Relaxed structures from a DFT study of an adlayer of SiH3 on Si-terminated CoSi2(111)

They can include metastable forms and reference structures, such as a clean host or a free molecule. Learned potentials proposed many of the starting structures, and made any amorphous part.

A slab (Co36H18Si78), relaxed in rev-vdW-DF2 with the first 54 atoms held:
132
Lattice="11.3475 0 0 -5.6737 9.8272 0 0 0 27.5" pbc="T T F"
Si 0 2.184 6
Si 3.783 2.184 6
Si 7.565 2.184 6
Si -1.891 5.46 6
Si 1.891 5.46 6
Si 5.674 5.46 6
Si -3.782 8.735 6
Si 0 8.735 6
Si 3.783 8.735 6
Co 1.891 1.092 6.772
Co 5.674 1.092 6.772
Co 9.456 1.092 6.772
Co 0 4.368 6.772
Co 3.783 4.368 6.772
Co 7.565 4.368 6.772
Co -1.891 7.643 6.772
Co 1.891 7.643 6.772
Co 5.674 7.643 6.772
Si 0 0 7.544
Si 3.783 0 7.544
Si 7.565 0 7.544
Si -1.891 3.276 7.544
Si 1.891 3.276 7.544
Si 5.674 3.276 7.544
Si -3.783 6.552 7.544
Si 0 6.552 7.544
Si 3.783 6.552 7.544
Si 1.891 1.092 9.088
Si 5.674 1.092 9.088
Si 9.456 1.092 9.088
Si 0 4.368 9.088
Si 3.783 4.368 9.088
Si 7.565 4.368 9.088
Si -1.891 7.643 9.088
Si 1.891 7.643 9.088
Si 5.674 7.643 9.088
Co 0 0 9.861
Co 3.783 0 9.861
Co 7.565 0 9.861
Co -1.891 3.276 9.861
Co 1.891 3.276 9.861
Co 5.674 3.276 9.861
Co -3.783 6.552 9.861
Co 0 6.552 9.861
Co 3.783 6.552 9.861
Si 0 2.184 10.633
Si 3.783 2.184 10.633
Si 7.565 2.184 10.633
Si -1.891 5.46 10.633
Si 1.891 5.46 10.633
Si 5.674 5.46 10.633
Si -3.782 8.735 10.633
Si 0 8.735 10.633
Si 3.783 8.735 10.633
Si 3.781 0.007 12.184
Si 7.577 0.011 12.182
Si -1.888 3.269 12.175
Si 1.879 3.286 12.177
Si 5.679 3.289 12.186
Si 0 6.546 12.179
Si 3.791 6.564 12.182
Si 7.543 6.559 12.177
Si 5.651 9.814 12.177
Co -0.013 2.159 12.94
Co 3.775 2.205 12.935
Co -1.906 5.454 12.917
Co -3.805 8.748 12.939
Co 0.016 8.731 12.922
Co 7.584 2.199 12.954
Co 1.905 5.476 12.952
Co 5.664 5.467 12.989
Co 3.776 8.735 12.996
Si 1.885 1.099 13.71
Si 5.675 1.1 13.67
Si -0.006 4.364 13.656
Si 7.557 4.376 13.738
Si -1.901 7.649 13.66
Si 1.886 7.644 13.749
Si 9.45 1.09 13.762
Si 3.773 4.38 13.757
Si 5.669 7.653 13.76
Si -0.023 2.155 15.222
Si 3.767 2.202 15.212
Si 7.593 2.23 15.238
Si -1.92 5.451 15.188
Si 1.854 5.488 15.241
Si -0.017 8.719 15.193
Si -3.803 8.782 15.226
Si 5.651 5.471 15.287
Si 3.753 8.729 15.287
Co -0.027 4.359 15.933
Co 5.668 1.117 15.965
Co -1.905 7.659 15.952
Co 1.907 1.123 16.104
Co 9.441 1.099 16.207
Co 3.761 4.372 16.194
Co 7.552 4.402 16.172
Co 1.858 7.646 16.196
Co 5.664 7.67 16.181
Si 7.493 0.034 16.554
Si 5.675 3.24 16.615
Si 1.813 3.321 16.555
Si -3.731 6.621 16.584
Si -1.838 9.812 16.605
Si 0.002 0.024 16.732
Si -1.834 3.301 16.717
Si -0.109 6.482 16.692
Si 3.74 6.548 16.739
Si 1.693 1.055 18.333
H 0.277 0.149 18.394
H -1.941 3.546 18.437
Si 8.041 4.482 18.373
H 0.007 6.566 18.41
Si 5.531 7.222 18.373
Si 1.252 7.684 18.373
Si 9.081 0.918 18.515
Si 3.693 3.892 18.484
H 4.019 6.629 18.523
H 3.501 2.404 18.78
H 7.777 1.485 19.012
H -2.569 5.638 18.99
H 6.182 6 18.965
H 0.417 8.776 18.971
H 3.362 9.31 19.004
H 2.412 0.094 19.234
H 1.066 2.114 19.182
H 4.924 4.197 19.289
H 2.591 4.565 19.261
H 10.112 1.567 19.392
H 7.277 3.8 19.458
H 2.037 7.031 19.464
H 5.482 8.211 19.489

A slab (Co36H18Si78), relaxed in rev-vdW-DF2 with the first 54 atoms held:
132
Lattice="11.3475 0 0 -5.6737 9.8272 0 0 0 27.5" pbc="T T F"
Si 0 2.184 6
Si 3.783 2.184 6
Si 7.565 2.184 6
Si -1.891 5.46 6
Si 1.891 5.46 6
Si 5.674 5.46 6
Si -3.782 8.735 6
Si 0 8.735 6
Si 3.783 8.735 6
Co 1.891 1.092 6.772
Co 5.674 1.092 6.772
Co 9.456 1.092 6.772
Co 0 4.368 6.772
Co 3.783 4.368 6.772
Co 7.565 4.368 6.772
Co -1.891 7.643 6.772
Co 1.891 7.643 6.772
Co 5.674 7.643 6.772
Si 0 0 7.544
Si 3.783 0 7.544
Si 7.565 0 7.544
Si -1.891 3.276 7.544
Si 1.891 3.276 7.544
Si 5.674 3.276 7.544
Si -3.783 6.552 7.544
Si 0 6.552 7.544
Si 3.783 6.552 7.544
Si 1.891 1.092 9.088
Si 5.674 1.092 9.088
Si 9.456 1.092 9.088
Si 0 4.368 9.088
Si 3.783 4.368 9.088
Si 7.565 4.368 9.088
Si -1.891 7.643 9.088
Si 1.891 7.643 9.088
Si 5.674 7.643 9.088
Co 0 0 9.861
Co 3.783 0 9.861
Co 7.565 0 9.861
Co -1.891 3.276 9.861
Co 1.891 3.276 9.861
Co 5.674 3.276 9.861
Co -3.783 6.552 9.861
Co 0 6.552 9.861
Co 3.783 6.552 9.861
Si 0 2.184 10.633
Si 3.783 2.184 10.633
Si 7.565 2.184 10.633
Si -1.891 5.46 10.633
Si 1.891 5.46 10.633
Si 5.674 5.46 10.633
Si -3.782 8.735 10.633
Si 0 8.735 10.633
Si 3.783 8.735 10.633
Si 0.01 0.013 12.181
Si 3.775 0.012 12.175
Si 7.554 0.009 12.177
Si -1.883 3.289 12.187
Si 1.875 3.267 12.179
Si 5.669 3.268 12.18
Si -0.006 6.535 12.179
Si -3.786 6.557 12.183
Si 3.774 6.552 12.182
Co 7.578 2.191 12.947
Co 5.665 5.451 12.934
Co -0.021 8.728 12.914
Co 3.781 8.754 12.918
Co -0.004 2.189 12.982
Co 3.76 2.188 12.955
Co 1.888 5.437 12.952
Co -1.898 5.466 12.979
Co -3.768 8.749 12.956
Si 5.667 1.096 13.677
Si 9.454 1.103 13.74
Si 3.776 4.364 13.736
Si 7.556 4.368 13.724
Si -1.898 7.648 13.745
Si 1.883 7.643 13.662
Si 5.671 7.65 13.677
Si 1.879 1.1 13.755
Si -0.01 4.369 13.753
Si 3.744 2.18 15.239
Si 7.578 2.175 15.238
Si 1.905 5.439 15.238
Si 5.641 5.47 15.209
Si -3.757 8.763 15.243
Si -0.023 8.754 15.177
Si 3.746 8.767 15.185
Si -0.013 2.2 15.278
Si -1.924 5.471 15.27
Co 5.656 1.095 15.977
Co 1.876 7.653 15.961
Co 5.658 7.658 15.978
Co 7.517 4.393 16.113
Co 1.862 1.116 16.182
Co 9.435 1.094 16.169
Co -0.044 4.388 16.155
Co 3.783 4.386 16.167
Co -1.905 7.667 16.201
Si 5.648 3.224 16.546
Si 0.032 6.6 16.527
Si 3.762 6.635 16.613
Si 7.498 6.596 16.614
Si 1.816 9.8 16.636
Si 5.644 9.787 16.57
Si 3.839 0.04 16.741
Si 1.893 3.299 16.738
Si 9.422 3.278 16.739
Si 7.624 4.143 18.34
Si 2.042 0.689 18.392
H 9.15 3.397 18.408
H 1.743 3.495 18.4
Si 0.396 4.523 18.357
H 3.615 0.231 18.503
Si 9.506 0.649 18.497
Si 4.205 4.596 18.463
Si -1.578 7.444 18.497
H 5.615 5.094 18.776
H -1.161 6.026 18.915
H 3.925 9.023 18.877
H 1.207 5.612 18.979
H -4.227 9.292 19.012
H 6.994 3.013 19.09
H -0.501 8.304 19.1
H -0.658 1.312 19.175
H 3.374 5.597 19.22
H 8.334 1.188 19.266
H 4.079 3.331 19.27
H 7.994 5.194 19.332
H -0.291 3.755 19.438
H -2.787 7.62 19.367
H 2.131 1.733 19.457

A slab (Co36H21Si79), relaxed in rev-vdW-DF2 with the first 54 atoms held:
136
Lattice="11.3475 0 0 -5.6737 9.8272 0 0 0 27.5" pbc="T T F"
Si 0 2.184 6
Si 3.783 2.184 6
Si 7.565 2.184 6
Si -1.891 5.46 6
Si 1.891 5.46 6
Si 5.674 5.46 6
Si -3.782 8.735 6
Si 0 8.735 6
Si 3.783 8.735 6
Co 1.891 1.092 6.772
Co 5.674 1.092 6.772
Co 9.456 1.092 6.772
Co 0 4.368 6.772
Co 3.783 4.368 6.772
Co 7.565 4.368 6.772
Co -1.891 7.643 6.772
Co 1.891 7.643 6.772
Co 5.674 7.643 6.772
Si 0 0 7.544
Si 3.783 0 7.544
Si 7.565 0 7.544
Si -1.891 3.276 7.544
Si 1.891 3.276 7.544
Si 5.674 3.276 7.544
Si -3.783 6.552 7.544
Si 0 6.552 7.544
Si 3.783 6.552 7.544
Si 1.891 1.092 9.088
Si 5.674 1.092 9.088
Si 9.456 1.092 9.088
Si 0 4.368 9.088
Si 3.783 4.368 9.088
Si 7.565 4.368 9.088
Si -1.891 7.643 9.088
Si 1.891 7.643 9.088
Si 5.674 7.643 9.088
Co 0 0 9.861
Co 3.783 0 9.861
Co 7.565 0 9.861
Co -1.891 3.276 9.861
Co 1.891 3.276 9.861
Co 5.674 3.276 9.861
Co -3.783 6.552 9.861
Co 0 6.552 9.861
Co 3.783 6.552 9.861
Si 0 2.184 10.633
Si 3.783 2.184 10.633
Si 7.565 2.184 10.633
Si -1.891 5.46 10.633
Si 1.891 5.46 10.633
Si 5.674 5.46 10.633
Si -3.782 8.735 10.633
Si 0 8.735 10.633
Si 3.783 8.735 10.633
Si 3.775 0.007 12.183
Si 7.558 0.004 12.182
Si -1.892 3.277 12.174
Si 1.871 3.283 12.171
Si 5.671 3.289 12.179
Si -0.013 6.552 12.176
Si 3.785 6.57 12.179
Si 7.542 6.568 12.173
Si 5.664 9.811 12.176
Co -0.016 2.155 12.945
Co 3.766 2.202 12.931
Co 7.575 2.198 12.948
Co -1.915 5.468 12.933
Co 1.895 5.481 12.935
Co 5.66 5.471 12.977
Co -3.789 8.747 12.972
Co -0.013 8.723 12.953
Co 3.779 8.741 12.983
Si -0.009 4.365 13.644
Si 1.886 1.101 13.726
Si 5.666 1.099 13.664
Si 3.765 4.381 13.726
Si 7.552 4.376 13.723
Si -1.907 7.644 13.727
Si 1.883 7.649 13.73
Si 5.671 7.656 13.75
Si 9.444 1.093 13.754
Si -0.024 2.151 15.221
Si 3.768 2.22 15.196
Si 7.582 2.228 15.226
Si -1.907 5.444 15.2
Si 1.86 5.492 15.211
Si -0.045 8.708 15.234
Si 5.631 5.458 15.258
Si 3.772 8.74 15.264
Si -3.782 8.792 15.258
Co -0.021 4.354 15.918
Co 5.667 1.11 15.952
Co 1.918 1.125 16.137
Co -1.903 7.628 16.139
Co 1.889 7.646 16.144
Co 9.434 1.104 16.205
Co 3.763 4.381 16.16
Co 7.544 4.387 16.162
Co 5.684 7.683 16.167
Si 7.498 0.026 16.506
Si 1.828 3.334 16.52
Si 7.557 6.559 16.517
Si 5.661 3.227 16.615
Si -0.007 0.031 16.741
Si 3.845 0.069 16.697
Si -1.828 3.299 16.709
Si -0.03 6.45 16.706
Si 3.762 6.551 16.707
Si 1.499 1.311 18.336
Si 1.406 7.72 18.323
Si -2.225 8.011 18.308
H 0.206 0.224 18.406
Si 8 4.445 18.359
H 0.205 6.509 18.382
H 4.018 6.607 18.444
Si 5.521 7.277 18.356
H -1.75 9.612 18.407
Si 8.988 0.929 18.496
H -1.969 3.547 18.456
Si 3.629 4.005 18.459
H 3.362 2.551 18.836
H 0.675 2.414 18.926
H -3.61 8.267 18.857
H 0.532 8.783 18.917
H 7.688 1.529 18.959
H -2.639 5.613 19
H 6.171 6.087 19.009
H 3.19 9.314 18.975
H 2.536 4.748 19.18
H 4.854 4.295 19.279
H 10.007 1.499 19.437
H 7.209 3.801 19.448
H 2.17 7.1 19.446
H 2.209 0.651 19.468
H -1.437 7.535 19.482
H 5.308 8.261 19.457

A slab (Co36H21Si79), relaxed in rev-vdW-DF2 with the first 54 atoms held:
136
Lattice="11.3475 0 0 -5.6737 9.8272 0 0 0 27.5" pbc="T T F"
Si 0 2.184 6
Si 3.783 2.184 6
Si 7.565 2.184 6
Si -1.891 5.46 6
Si 1.891 5.46 6
Si 5.674 5.46 6
Si -3.782 8.735 6
Si 0 8.735 6
Si 3.783 8.735 6
Co 1.891 1.092 6.772
Co 5.674 1.092 6.772
Co 9.456 1.092 6.772
Co 0 4.368 6.772
Co 3.783 4.368 6.772
Co 7.565 4.368 6.772
Co -1.891 7.643 6.772
Co 1.891 7.643 6.772
Co 5.674 7.643 6.772
Si 0 0 7.544
Si 3.783 0 7.544
Si 7.565 0 7.544
Si -1.891 3.276 7.544
Si 1.891 3.276 7.544
Si 5.674 3.276 7.544
Si -3.783 6.552 7.544
Si 0 6.552 7.544
Si 3.783 6.552 7.544
Si 1.891 1.092 9.088
Si 5.674 1.092 9.088
Si 9.456 1.092 9.088
Si 0 4.368 9.088
Si 3.783 4.368 9.088
Si 7.565 4.368 9.088
Si -1.891 7.643 9.088
Si 1.891 7.643 9.088
Si 5.674 7.643 9.088
Co 0 0 9.861
Co 3.783 0 9.861
Co 7.565 0 9.861
Co -1.891 3.276 9.861
Co 1.891 3.276 9.861
Co 5.674 3.276 9.861
Co -3.783 6.552 9.861
Co 0 6.552 9.861
Co 3.783 6.552 9.861
Si 0 2.184 10.633
Si 3.783 2.184 10.633
Si 7.565 2.184 10.633
Si -1.891 5.46 10.633
Si 1.891 5.46 10.633
Si 5.674 5.46 10.633
Si -3.782 8.735 10.633
Si 0 8.735 10.633
Si 3.783 8.735 10.633
Si 3.78 0.022 12.181
Si 7.574 0.02 12.175
Si 1.892 3.286 12.183
Si 5.672 3.284 12.188
Si 9.452 3.255 12.176
Si -0.005 6.56 12.176
Si 3.789 6.565 12.178
Si 7.543 6.556 12.169
Si 5.652 9.816 12.171
Co 0 2.151 12.942
Co -1.911 5.447 12.906
Co -3.804 8.747 12.928
Co 0.014 8.754 12.928
Co 3.784 2.21 12.985
Co 7.566 2.194 12.983
Co 1.902 5.484 12.954
Co 5.664 5.464 12.977
Co 3.776 8.743 12.988
Si -0.003 4.361 13.631
Si -1.897 7.645 13.636
Si 1.897 1.093 13.727
Si 5.67 1.108 13.73
Si 7.553 4.374 13.74
Si 5.667 7.65 13.735
Si 1.883 7.654 13.736
Si 9.448 1.099 13.754
Si 3.77 4.389 13.764
Si -0.004 2.14 15.218
Si -1.906 5.429 15.169
Si 1.844 5.494 15.24
Si -3.803 8.744 15.194
Si -0.003 8.74 15.191
Si 3.762 2.226 15.278
Si 7.563 2.238 15.275
Si 5.664 5.486 15.258
Si 3.758 8.744 15.265
Co -0.002 4.336 15.895
Co -1.884 7.628 15.913
Co 1.917 1.066 16.135
Co 5.66 1.122 16.127
Co 9.45 1.111 16.191
Co 3.746 4.437 16.172
Co 7.561 4.406 16.171
Co 1.841 7.684 16.192
Co 5.672 7.651 16.164
Si 7.543 0.042 16.591
Si 1.805 3.251 16.644
Si -3.716 6.616 16.576
Si -1.864 9.732 16.56
Si 11.33 -0.001 16.696
Si -1.812 3.313 16.68
Si 5.66 3.352 16.717
Si -0.095 6.442 16.671
Si 3.725 6.612 16.681
Si 1.779 0.606 18.323
Si 5.314 1.446 18.302
Si 3.101 4.483 18.326
Si 1.135 7.799 18.332
H 0.221 0.042 18.383
H 5.613 3.087 18.41
H 1.939 3.319 18.362
H -1.875 3.591 18.405
Si 8.13 4.545 18.351
H 0.055 6.526 18.404
Si 5.525 7.138 18.356
Si 9.293 1.012 18.506
H 3.954 6.804 18.531
H 3.911 1.623 18.845
H 2.091 5.456 18.836
H 0.057 8.758 18.755
H -2.461 5.707 18.939
H 5.965 5.787 18.867
H -3.379 9.168 18.953
H 8.06 1.649 19.078
H 3.6 9.445 19.09
H -0.953 1.72 19.248
H 1.571 1.593 19.426
H 6.128 1.096 19.497
H 7.373 3.908 19.47
H 3.919 4.053 19.502
H 1.964 7.502 19.539
H 5.657 8.078 19.507

A slab (Co36H21Si79), relaxed in rev-vdW-DF2 with the first 54 atoms held:
136
Lattice="11.3475 0 0 -5.6737 9.8272 0 0 0 27.5" pbc="T T F"
Si 0 2.184 6
Si 3.783 2.184 6
Si 7.565 2.184 6
Si -1.891 5.46 6
Si 1.891 5.46 6
Si 5.674 5.46 6
Si -3.782 8.735 6
Si 0 8.735 6
Si 3.783 8.735 6
Co 1.891 1.092 6.772
Co 5.674 1.092 6.772
Co 9.456 1.092 6.772
Co 0 4.368 6.772
Co 3.783 4.368 6.772
Co 7.565 4.368 6.772
Co -1.891 7.643 6.772
Co 1.891 7.643 6.772
Co 5.674 7.643 6.772
Si 0 0 7.544
Si 3.783 0 7.544
Si 7.565 0 7.544
Si -1.891 3.276 7.544
Si 1.891 3.276 7.544
Si 5.674 3.276 7.544
Si -3.783 6.552 7.544
Si 0 6.552 7.544
Si 3.783 6.552 7.544
Si 1.891 1.092 9.088
Si 5.674 1.092 9.088
Si 9.456 1.092 9.088
Si 0 4.368 9.088
Si 3.783 4.368 9.088
Si 7.565 4.368 9.088
Si -1.891 7.643 9.088
Si 1.891 7.643 9.088
Si 5.674 7.643 9.088
Co 0 0 9.861
Co 3.783 0 9.861
Co 7.565 0 9.861
Co -1.891 3.276 9.861
Co 1.891 3.276 9.861
Co 5.674 3.276 9.861
Co -3.783 6.552 9.861
Co 0 6.552 9.861
Co 3.783 6.552 9.861
Si 0 2.184 10.633
Si 3.783 2.184 10.633
Si 7.565 2.184 10.633
Si -1.891 5.46 10.633
Si 1.891 5.46 10.633
Si 5.674 5.46 10.633
Si -3.782 8.735 10.633
Si 0 8.735 10.633
Si 3.783 8.735 10.633
Si 3.764 0.004 12.187
Si -1.884 3.283 12.169
Si 1.884 3.283 12.177
Si 5.669 3.277 12.182
Si -0.018 6.553 12.174
Si 3.789 6.566 12.174
Si 7.535 6.57 12.176
Si 1.883 9.825 12.179
Si 5.664 9.816 12.176
Co 0.01 2.16 12.943
Co 7.582 2.193 12.934
Co -1.927 5.482 12.934
Co 1.894 5.478 12.928
Co 3.765 2.197 12.963
Co 5.668 5.459 12.974
Co -3.803 8.742 12.982
Co -0.019 8.723 12.95
Co 3.778 8.744 12.976
Si -0.015 4.372 13.631
Si 5.672 1.098 13.665
Si 9.461 1.099 13.732
Si 3.767 4.38 13.728
Si 7.552 4.368 13.727
Si -1.913 7.653 13.741
Si 1.879 7.654 13.718
Si 1.891 1.094 13.759
Si 5.663 7.641 13.752
Si 0.018 2.18 15.22
Si 3.759 2.232 15.246
Si 7.582 2.189 15.2
Si -1.954 5.482 15.204
Si 1.838 5.484 15.191
Si -0.035 8.714 15.235
Si 5.672 5.428 15.257
Si -3.815 8.757 15.265
Si 3.763 8.773 15.254
Co 5.685 1.103 15.948
Co -0.045 4.38 15.896
Co 3.728 4.387 16.146
Co -1.943 7.639 16.146
Co 1.867 7.655 16.137
Co 1.897 1.088 16.197
Co 9.458 1.099 16.173
Co 7.54 4.338 16.159
Co 5.65 7.622 16.171
Si -1.842 3.3 16.53
Si 3.74 6.555 16.516
Si 7.511 0.035 16.598
Si 3.869 0.056 16.633
Si -0.006 0.019 16.728
Si 5.666 3.191 16.707
Si 1.775 3.363 16.684
Si -0.065 6.476 16.669
Si 7.531 6.538 16.714
Si 4.225 4.491 18.317
Si 7.929 4.638 18.349
Si 1.614 7.31 18.326
Si -2.152 8.131 18.32
Si 2.096 1.571 18.365
H 1.636 3.175 18.399
H 5.361 3.295 18.448
H 7.608 6.295 18.426
H 0.18 6.454 18.364
Si 5.309 7.953 18.355
H -1.476 9.629 18.363
Si 9.16 1.411 18.467
H 5.573 9.572 18.475
H 8.039 2.376 18.83
H -2.048 4.862 18.925
H 5.135 5.569 18.851
H 3.921 8.059 18.931
H -3.443 8.641 18.888
H 3.44 1.814 18.98
H 2.276 6.202 19.098
H -1.006 1.98 19.207
H 8.782 0.214 19.292
H 1.213 8.346 19.33
H 1.193 1.156 19.479
H 3.378 4.111 19.485
H 7.021 4.346 19.495
H -1.39 7.538 19.461
H 6.162 7.541 19.506

A slab (Co36H21Si79), relaxed in rev-vdW-DF2 with the first 54 atoms held:
136
Lattice="11.3475 0 0 -5.6737 9.8272 0 0 0 27.5" pbc="T T F"
Si 0 2.184 6
Si 3.783 2.184 6
Si 7.565 2.184 6
Si -1.891 5.46 6
Si 1.891 5.46 6
Si 5.674 5.46 6
Si -3.782 8.735 6
Si 0 8.735 6
Si 3.783 8.735 6
Co 1.891 1.092 6.772
Co 5.674 1.092 6.772
Co 9.456 1.092 6.772
Co 0 4.368 6.772
Co 3.783 4.368 6.772
Co 7.565 4.368 6.772
Co -1.891 7.643 6.772
Co 1.891 7.643 6.772
Co 5.674 7.643 6.772
Si 0 0 7.544
Si 3.783 0 7.544
Si 7.565 0 7.544
Si -1.891 3.276 7.544
Si 1.891 3.276 7.544
Si 5.674 3.276 7.544
Si -3.783 6.552 7.544
Si 0 6.552 7.544
Si 3.783 6.552 7.544
Si 1.891 1.092 9.088
Si 5.674 1.092 9.088
Si 9.456 1.092 9.088
Si 0 4.368 9.088
Si 3.783 4.368 9.088
Si 7.565 4.368 9.088
Si -1.891 7.643 9.088
Si 1.891 7.643 9.088
Si 5.674 7.643 9.088
Co 0 0 9.861
Co 3.783 0 9.861
Co 7.565 0 9.861
Co -1.891 3.276 9.861
Co 1.891 3.276 9.861
Co 5.674 3.276 9.861
Co -3.783 6.552 9.861
Co 0 6.552 9.861
Co 3.783 6.552 9.861
Si 0 2.184 10.633
Si 3.783 2.184 10.633
Si 7.565 2.184 10.633
Si -1.891 5.46 10.633
Si 1.891 5.46 10.633
Si 5.674 5.46 10.633
Si -3.782 8.735 10.633
Si 0 8.735 10.633
Si 3.783 8.735 10.633
Si 3.783 0.012 12.182
Si 7.553 0.007 12.183
Si 1.884 3.291 12.179
Si 5.674 3.287 12.182
Si 9.432 3.283 12.178
Si 7.545 6.54 12.164
Si -0.011 6.565 12.178
Si 3.782 6.564 12.176
Si 5.664 9.812 12.169
Co -0.023 2.172 12.906
Co -1.911 5.472 12.947
Co 1.894 5.489 12.947
Co -3.781 8.715 12.927
Co 3.787 2.212 12.955
Co 7.553 2.193 12.981
Co 5.661 5.458 12.974
Co -0.01 8.74 12.979
Co 3.777 8.74 12.973
Si 1.883 1.093 13.647
Si 5.661 1.105 13.74
Si 9.44 1.098 13.731
Si -0.003 4.367 13.651
Si 3.762 4.389 13.746
Si 7.556 4.378 13.743
Si -1.897 7.642 13.736
Si 5.668 7.644 13.716
Si 1.886 7.654 13.746
Si -0.029 2.165 15.169
Si 3.748 2.25 15.235
Si -1.888 5.451 15.22
Si 1.852 5.48 15.234
Si 5.638 5.471 15.25
Si -3.801 8.721 15.183
Si 7.555 2.23 15.271
Si -0.028 8.72 15.259
Si 3.79 8.746 15.253
Co 1.88 1.066 15.937
Co 0.003 4.347 15.927
Co 5.638 1.105 16.141
Co 5.685 7.647 16.148
Co 9.441 1.101 16.161
Co 3.735 4.41 16.162
Co 7.563 4.394 16.164
Co -1.894 7.639 16.191
Co 1.887 7.669 16.167
Si 3.725 0.026 16.527
Si 0.048 0.034 16.613
Si 7.541 0.031 16.559
Si -3.773 6.566 16.562
Si 1.791 3.178 16.661
Si -1.801 3.287 16.691
Si 5.658 3.34 16.699
Si -0.025 6.44 16.734
Si 3.759 6.583 16.696
Si 5.24 1.5 18.311
Si 3.091 4.423 18.322
Si 1.371 7.769 18.341
H 2.03 3.147 18.391
H 5.646 3.14 18.357
H -1.914 3.492 18.41
Si 8.085 4.448 18.353
H 0.227 6.548 18.436
Si 5.559 7.287 18.36
Si -2.22 8.113 18.439
Si 9.404 0.889 18.471
H 4.028 6.713 18.481
H 3.867 1.851 18.792
H 2.022 5.344 18.802
H -3.644 8.281 18.916
H 0.435 8.81 18.869
H -1.683 9.488 18.883
H -2.496 5.555 19.003
H 6.129 6.033 18.986
H 3.544 9.299 18.957
H 8.262 1.594 19.147
H -0.721 1.38 19.21
H 7.299 3.793 19.441
H 6.083 1.171 19.495
H 3.974 4.139 19.494
H -1.549 7.259 19.466
H 2.21 7.369 19.506
H 5.47 8.287 19.459

A slab (Co36H24Si80), relaxed in rev-vdW-DF2 with the first 54 atoms held:
140
Lattice="11.3475 0 0 -5.6737 9.8272 0 0 0 27.5" pbc="T T F"
Si 0 2.184 6
Si 3.783 2.184 6
Si 7.565 2.184 6
Si -1.891 5.46 6
Si 1.891 5.46 6
Si 5.674 5.46 6
Si -3.782 8.735 6
Si 0 8.735 6
Si 3.783 8.735 6
Co 1.891 1.092 6.772
Co 5.674 1.092 6.772
Co 9.456 1.092 6.772
Co 0 4.368 6.772
Co 3.783 4.368 6.772
Co 7.565 4.368 6.772
Co -1.891 7.643 6.772
Co 1.891 7.643 6.772
Co 5.674 7.643 6.772
Si 0 0 7.544
Si 3.783 0 7.544
Si 7.565 0 7.544
Si -1.891 3.276 7.544
Si 1.891 3.276 7.544
Si 5.674 3.276 7.544
Si -3.783 6.552 7.544
Si 0 6.552 7.544
Si 3.783 6.552 7.544
Si 1.891 1.092 9.088
Si 5.674 1.092 9.088
Si 9.456 1.092 9.088
Si 0 4.368 9.088
Si 3.783 4.368 9.088
Si 7.565 4.368 9.088
Si -1.891 7.643 9.088
Si 1.891 7.643 9.088
Si 5.674 7.643 9.088
Co 0 0 9.861
Co 3.783 0 9.861
Co 7.565 0 9.861
Co -1.891 3.276 9.861
Co 1.891 3.276 9.861
Co 5.674 3.276 9.861
Co -3.783 6.552 9.861
Co 0 6.552 9.861
Co 3.783 6.552 9.861
Si 0 2.184 10.633
Si 3.783 2.184 10.633
Si 7.565 2.184 10.633
Si -1.891 5.46 10.633
Si 1.891 5.46 10.633
Si 5.674 5.46 10.633
Si -3.782 8.735 10.633
Si 0 8.735 10.633
Si 3.783 8.735 10.633
Si 3.775 0.016 12.18
Si 7.549 0.011 12.178
Si 1.884 3.281 12.175
Si 5.668 3.285 12.18
Si 9.437 3.269 12.176
Si -0.012 6.564 12.175
Si 3.788 6.57 12.173
Si 7.542 6.565 12.167
Si 5.661 9.813 12.172
Co -0.019 2.156 12.931
Co -1.916 5.467 12.927
Co 1.9 5.487 12.929
Co 3.781 2.204 12.966
Co 7.549 2.194 12.987
Co 5.661 5.464 12.976
Co -3.79 8.749 12.964
Co -0.02 8.743 12.969
Co 3.774 8.745 12.973
Si -0.007 4.366 13.62
Si 1.888 1.103 13.716
Si 5.658 1.098 13.74
Si 9.437 1.096 13.742
Si 3.769 4.385 13.737
Si 7.554 4.379 13.732
Si -1.91 7.643 13.717
Si 1.877 7.658 13.717
Si 5.667 7.653 13.726
Si -0.027 2.144 15.191
Si 3.785 2.225 15.237
Si -1.892 5.442 15.189
Si 1.866 5.505 15.192
Si 5.639 5.47 15.245
Si -0.051 8.711 15.242
Si 3.777 8.733 15.246
Si -3.803 8.773 15.235
Si 7.552 2.232 15.269
Co 0.006 4.349 15.886
Co 1.908 1.121 16.118
Co -1.906 7.617 16.129
Co 1.875 7.656 16.132
Co 5.68 7.66 16.144
Co 5.645 1.093 16.153
Co 9.437 1.097 16.184
Co 3.77 4.395 16.178
Co 7.581 4.386 16.172
Si 7.533 0.005 16.505
Si 1.838 3.315 16.468
Si 7.556 6.553 16.517
Si 11.337 0.001 16.712
Si -1.782 3.292 16.68
Si 5.69 3.334 16.715
Si -0.031 6.43 16.696
Si 3.747 6.57 16.687
Si -1.909 9.826 16.656
H 0.199 0.127 18.342
Si 1.381 1.372 18.289
Si 5.338 1.509 18.332
Si 8.154 4.526 18.338
Si 5.501 7.267 18.339
Si 1.356 7.769 18.294
Si -2.262 7.947 18.31
Si 8.99 1.005 18.447
H 5.779 3.111 18.412
H -1.851 3.559 18.418
Si 3.15 4.367 18.416
H 0.197 6.5 18.364
H 3.957 6.71 18.421
H -1.937 9.556 18.416
H 3.981 1.871 18.826
H 7.858 1.901 18.845
H 0.337 2.333 18.753
H 2.089 5.34 18.821
H 0.353 8.761 18.781
H 2.418 3.101 18.916
H -2.374 5.663 18.896
H -3.652 8.151 18.879
H 6.059 6.037 19.002
H 2.81 9.481 18.971
H 4.24 4.454 19.443
H 5.3 8.268 19.431
H 2.079 0.784 19.471
H 6.057 0.997 19.529
H 10.041 1.3 19.468
H 7.375 4.015 19.506
H 2.137 7.348 19.491
H -1.439 7.552 19.487
